Relaxed structures: Pnma CoB(110) on P42/mnm SnO2(100)

2 cells of CoB(110) on 3 of SnO2(100), with [1-10] along [01-1]; the film is strained by +3.5% and −4.3% in the plane and +0.2% along its normal. The learned potential PET-MAD placed the film on the substrate, for up to three pairs of terminations. DFT then relaxed up to 6 Å on each side of the interface, with the rest of the substrate held and the rest of the film rigid, and the same atoms of each slab alone.

The interface (32 B, 32 Co, 48 O and 24 Sn atoms), relaxed in r2SCAN+rVV10:
136
Lattice="3.2048 4.7519 0 -6.4097 4.7519 0 0 0 43.2" pbc="T T F"
O -0.001 1.725 6.936
O -3.206 6.477 6.936
O -0.001 6.477 6.936
Sn -1.603 2.321 7.97
Sn -4.808 7.073 7.97
Sn -1.603 7.073 7.97
O -3.205 3.425 8.829
O 0 3.425 8.829
O -3.205 8.177 8.829
O -4.809 5.725 9.487
O -1.604 5.725 9.487
O 1.601 5.725 9.487
Sn -0.001 0.005 10.372
Sn -3.206 4.757 10.372
Sn -0.001 4.757 10.372
O -4.809 3.822 11.28
O -1.604 3.822 11.28
O 1.601 3.822 11.28
O 0 1.451 11.831
O -3.205 6.203 11.831
O 0 6.203 11.831
Sn -1.602 2.376 12.744
Sn 1.602 2.376 12.744
Sn -1.602 7.128 12.744
O -3.205 3.299 13.668
O 0 3.3 13.668
O -3.205 8.052 13.668
O -4.807 5.676 14.196
O -1.602 5.676 14.196
O 1.602 5.676 14.196
Sn 0 0 15.12
Sn -3.205 4.752 15.12
Sn 0 4.752 15.12
O -4.807 3.828 16.043
O -1.602 3.828 16.043
O 1.602 3.828 16.043
O 0 1.452 16.572
O -3.205 6.204 16.572
O 0 6.204 16.572
Sn -1.602 2.376 17.496
Sn 1.602 2.376 17.496
Sn -1.602 7.128 17.496
O -3.205 3.299 18.419
O 0 3.3 18.419
O -3.205 8.052 18.419
O -4.807 5.676 18.948
O -1.602 5.676 18.948
O 1.602 5.676 18.948
Sn 0 0 19.872
Sn -3.205 4.752 19.872
Sn 0 4.752 19.872
O -4.806 3.846 20.804
O -1.601 3.849 20.813
O 1.605 3.828 20.792
O -0.014 1.478 21.302
O -3.193 6.217 21.282
O 0.02 6.217 21.327
Sn -4.799 7.084 22.207
Sn -1.59 7.13 22.229
Sn -1.603 2.417 22.269
O -3.228 3.282 23.238
O 0.059 3.292 23.177
O -3.212 7.974 23.17
O -1.641 5.614 23.605
O 1.685 5.626 23.619
O -4.817 5.584 23.659
Sn -0.005 4.808 24.52
Sn -3.185 9.469 24.583
Sn -3.164 4.796 24.763
O -1.572 3.507 25.429
O 1.145 2.494 25.943
O -0.771 7.561 26.048
Co -0.39 5.75 26.701
Co -3.769 8.262 26.651
B -1.537 3.932 26.768
B -1.926 7.453 26.77
B 1.405 5.12 26.986
B -4.833 6.42 26.967
Co -2.934 5.773 27.273
Co 0.314 3.432 27.524
Co -3.273 3.378 27.836
Co -0.105 0.992 27.915
B -1.414 2.668 28.14
B -4.614 5.044 28.096
B 2.001 4.143 28.45
B -1.273 6.504 28.379
Co -2.457 8.182 28.735
Co 0.735 5.804 28.825
Co -1.384 4.558 29.097
Co -4.557 6.91 29.112
B 0.581 3.836 29.534
B -2.639 6.208 29.47
B -2.453 2.909 29.682
B -5.643 5.272 29.681
Co -3.739 4.585 30.021
Co -0.538 2.233 30.054
Co -0.973 6.883 30.442
Co 2.257 4.501 30.46
B 0.956 6.201 30.827
B -2.237 8.562 30.81
B 1.131 2.859 30.997
B -2.084 5.242 30.976
Co -0.149 4.539 31.372
Co -3.354 6.915 31.372
Co -2.223 3.274 31.747
Co -5.428 5.65 31.747
B -0.274 2.589 32.111
B -3.478 4.965 32.111
B -0.113 6.381 32.288
B -3.318 8.756 32.288
Co 1.818 5.719 32.657
Co -1.387 8.095 32.657
Co 1.389 3.246 33.051
Co -1.816 5.622 33.051
B 0.106 4.953 33.45
B -3.099 7.329 33.45
B 0.27 1.659 33.595
B -2.935 4.035 33.595
Co -0.973 3.341 33.94
Co -4.178 5.717 33.94
Co 0.094 6.802 34.307
Co -3.111 9.178 34.307
B -1.153 1.357 34.681
B -4.357 3.733 34.681
B -0.891 5.216 35.081
B -4.096 7.592 35.081
Co 0.985 4.481 35.282
Co -2.22 6.857 35.282
Co 0.566 2.056 35.579
Co -2.639 4.432 35.579
B -0.715 3.692 35.995
B -3.92 6.068 35.995
B -0.557 0.522 36.157
B -3.762 2.898 36.157
Co -1.833 2.173 36.319
Co -5.038 4.549 36.319

The strained slab of Pnma CoB(110) alone (32 B and 32 Co atoms), relaxed in r2SCAN+rVV10:
64
Lattice="3.2048 4.7519 0 -6.4097 4.7519 0 0 0 23.04" pbc="T T F"
Co -0.427 5.731 6.708
Co -3.632 8.107 6.708
B 1.484 4.995 6.91
B -1.721 7.371 6.91
B -1.548 4.212 7.072
B -4.752 6.588 7.072
Co 0.37 3.45 7.481
Co -2.835 5.826 7.481
Co -0.052 1.043 7.769
Co -3.257 3.419 7.769
B -1.404 2.677 7.964
B -4.609 5.053 7.964
B 2.086 4.15 8.382
B -1.119 6.526 8.382
Co 0.814 5.828 8.736
Co -2.391 8.204 8.736
Co -1.328 4.566 9.122
Co -4.533 6.942 9.122
B 0.634 3.869 9.479
B -2.57 6.245 9.479
B -2.417 2.933 9.61
B -5.621 5.309 9.61
Co -0.494 2.269 9.982
Co -3.699 4.645 9.982
Co 2.292 4.552 10.414
Co -0.912 6.928 10.414
B 1.012 6.248 10.78
B -2.193 8.624 10.78
B 1.167 2.915 10.967
B -2.038 5.29 10.967
Co -0.1 4.591 11.337
Co -3.305 6.967 11.337
Co -2.174 3.326 11.713
Co -5.379 5.702 11.713
B -0.225 2.641 12.077
B -3.429 5.017 12.077
B -0.064 6.432 12.253
B -3.269 8.808 12.253
Co -1.338 1.019 12.623
Co -4.543 3.395 12.623
Co 1.438 3.297 13.016
Co -1.767 5.673 13.016
B 0.155 5.005 13.416
B -3.05 7.381 13.416
B 0.319 1.711 13.561
B -2.886 4.087 13.561
Co -0.924 3.393 13.906
Co -4.129 5.769 13.906
Co 0.143 6.854 14.273
Co -3.062 9.23 14.273
B -1.104 1.409 14.646
B -4.308 3.785 14.646
B -0.842 5.268 15.046
B -4.047 7.644 15.046
Co 1.034 4.533 15.248
Co -2.171 6.909 15.248
Co 0.615 2.108 15.544
Co -2.59 4.484 15.544
B -0.666 3.744 15.96
B -3.871 6.12 15.96
B -0.508 0.574 16.123
B -3.713 2.95 16.123
Co -1.784 2.224 16.285
Co -4.989 4.601 16.285

The interface (32 B, 32 Co, 48 O and 24 Sn atoms), relaxed in r2SCAN+rVV10:
136
Lattice="3.2048 4.7519 0 -6.4097 4.7519 0 0 0 43.2" pbc="T T F"
O -0.001 1.725 6.801
O -3.206 6.477 6.801
O -0.001 6.477 6.801
Sn -1.603 2.321 7.836
Sn -4.808 7.073 7.836
Sn -1.603 7.073 7.836
O -3.205 3.425 8.695
O 0 3.425 8.695
O -3.205 8.177 8.695
O -4.809 5.725 9.353
O -1.604 5.725 9.353
O 1.601 5.725 9.353
Sn -0.001 0.005 10.237
Sn -3.206 4.757 10.237
Sn -0.001 4.757 10.237
O -4.809 3.822 11.145
O -1.604 3.822 11.145
O 1.601 3.822 11.145
O 0 1.451 11.697
O -3.205 6.203 11.697
O 0 6.203 11.697
Sn -1.602 2.376 12.609
Sn 1.602 2.376 12.609
Sn -1.602 7.128 12.609
O -3.205 3.299 13.533
O 0 3.3 13.533
O -3.205 8.052 13.533
O -4.807 5.676 14.062
O -1.602 5.676 14.062
O 1.602 5.676 14.062
Sn 0 0 14.985
Sn -3.205 4.752 14.985
Sn 0 4.752 14.985
O -4.807 3.828 15.909
O -1.602 3.828 15.909
O 1.602 3.828 15.909
O 0 1.452 16.438
O -3.205 6.204 16.438
O 0 6.204 16.438
Sn -1.602 2.376 17.361
Sn 1.602 2.376 17.361
Sn -1.602 7.128 17.361
O -3.205 3.299 18.285
O 0 3.3 18.285
O -3.205 8.052 18.285
O -4.807 5.676 18.814
O -1.602 5.676 18.814
O 1.602 5.676 18.814
Sn 0 0 19.737
Sn -3.205 4.752 19.737
Sn 0 4.752 19.737
O 1.596 3.8 20.608
O -4.8 3.814 20.672
O -1.591 3.861 20.685
O -3.204 6.187 21.172
O 0.048 6.237 21.173
O -0.021 1.367 21.319
Sn -1.574 7.021 22.112
Sn -4.796 7.136 22.051
Sn -1.617 2.518 22.193
O -3.169 8.041 22.915
O -3.295 3.269 23.142
O 0.1 3.333 23.054
O 1.512 5.7 23.474
O -1.664 5.528 23.56
O -4.652 5.802 23.674
Sn 0.051 0.193 23.939
Sn -0.061 4.809 24.648
Sn -3.089 4.572 24.797
O -1.361 3.321 25.222
O -2.007 7.566 25.413
O 2.197 4.206 25.474
B -1.189 7.117 26.361
B 1.92 5.227 26.463
Co -3.088 8.231 26.824
Co 0.141 5.88 26.921
Co -1.063 2.47 26.957
Co -4.174 4.798 27.137
B 0.237 0.802 27.408
B -2.979 3.112 27.423
B 0.06 3.976 27.67
B -3.186 6.33 27.714
Co 1.311 2.335 28.046
Co -1.838 4.674 28.086
Co 1.807 4.756 28.43
Co -1.467 7.16 28.412
B -0.15 5.417 28.838
B -3.369 7.819 28.817
B -0.312 1.664 28.969
B -3.526 4.031 28.959
Co -2.261 2.351 29.276
Co -5.471 4.738 29.328
Co -0.152 3.586 29.758
Co -3.377 5.969 29.757
B 1.101 1.933 30.098
B -2.109 4.296 30.096
B 0.941 5.271 30.284
B -2.276 7.643 30.28
Co -0.979 5.946 30.645
Co 2.227 3.573 30.659
Co -0.561 1.279 31.044
Co -3.765 3.644 31.037
B -2.467 1.957 31.425
B -5.672 4.333 31.425
B 0.569 2.909 31.6
B -2.636 5.285 31.6
Co -1.392 3.59 31.985
Co -4.596 5.966 31.985
Co 0.699 4.872 32.324
Co -2.506 7.248 32.324
B 1.948 3.197 32.714
B -1.257 5.573 32.714
B -1.426 1.732 32.915
B -4.63 4.108 32.915
Co 3.054 4.791 33.275
Co -0.151 7.167 33.275
Co 0.289 2.537 33.617
Co -2.916 4.913 33.617
B -1.612 3.169 34.011
B -4.817 5.545 34.011
B 1.397 4.138 34.242
B -1.808 6.514 34.242
Co -0.548 4.835 34.545
Co -3.753 7.211 34.545
Co -1.675 1.323 34.93
Co -4.88 3.699 34.93
B 2.805 4.403 35.369
B -0.4 6.779 35.369
B -0.631 2.852 35.638
B -3.835 5.228 35.638
Co 0.712 1.24 35.696
Co -2.493 3.616 35.696
Co 1.09 3.626 36.141
Co -2.115 6.002 36.141
B -0.837 4.412 36.465
B -4.042 6.788 36.465

The strained slab of Pnma CoB(110) alone (32 B and 32 Co atoms), relaxed in r2SCAN+rVV10:
64
Lattice="3.2048 4.7519 0 -6.4097 4.7519 0 0 0 23.04" pbc="T T F"
B 2.025 5.219 6.515
B -1.18 7.595 6.515
Co 0.166 5.93 6.826
Co -3.039 8.306 6.826
B 0.332 0.739 7.348
Co -0.966 2.328 7.27
B -2.872 3.115 7.348
Co -4.171 4.704 7.27
B 0.087 3.98 7.62
B -3.118 6.356 7.62
Co 1.374 2.31 8.041
Co -1.831 4.686 8.041
Co 1.785 4.779 8.421
Co -1.42 7.155 8.421
B -0.126 5.457 8.758
B -3.331 7.833 8.758
B -0.275 1.629 8.993
B -3.479 4.005 8.993
Co -2.269 2.351 9.366
Co -5.474 4.727 9.366
Co -0.146 3.594 9.705
Co -3.351 5.97 9.705
B 1.116 1.925 10.095
B -2.088 4.301 10.095
B 0.937 5.247 10.276
B -2.268 7.623 10.276
Co 2.232 3.543 10.635
Co -0.973 5.919 10.635
Co -0.549 1.26 11.043
Co -3.754 3.636 11.043
B -2.459 1.94 11.418
B -5.664 4.316 11.418
B 0.577 2.892 11.593
B -2.628 5.268 11.593
Co -1.383 3.573 11.978
Co -4.588 5.949 11.978
Co 0.707 4.856 12.317
Co -2.498 7.231 12.317
B 1.956 3.18 12.707
B -1.248 5.556 12.707
B -1.417 1.715 12.908
B -4.622 4.091 12.908
Co 3.062 4.774 13.268
Co -0.143 7.15 13.268
Co 0.297 2.52 13.61
Co -2.908 4.896 13.61
B -1.604 3.152 14.004
B -4.809 5.528 14.004
B 1.405 4.122 14.235
B -1.8 6.498 14.235
Co -0.54 4.819 14.538
Co -3.745 7.195 14.538
Co -1.667 1.307 14.923
Co -4.872 3.683 14.923
B 2.813 4.386 15.362
B -0.392 6.762 15.362
B -0.623 2.835 15.631
B -3.827 5.211 15.631
Co 0.72 1.223 15.688
Co -2.485 3.599 15.688
Co 1.098 3.609 16.134
Co -2.107 5.985 16.134
B -0.829 4.396 16.459
B -4.034 6.772 16.459
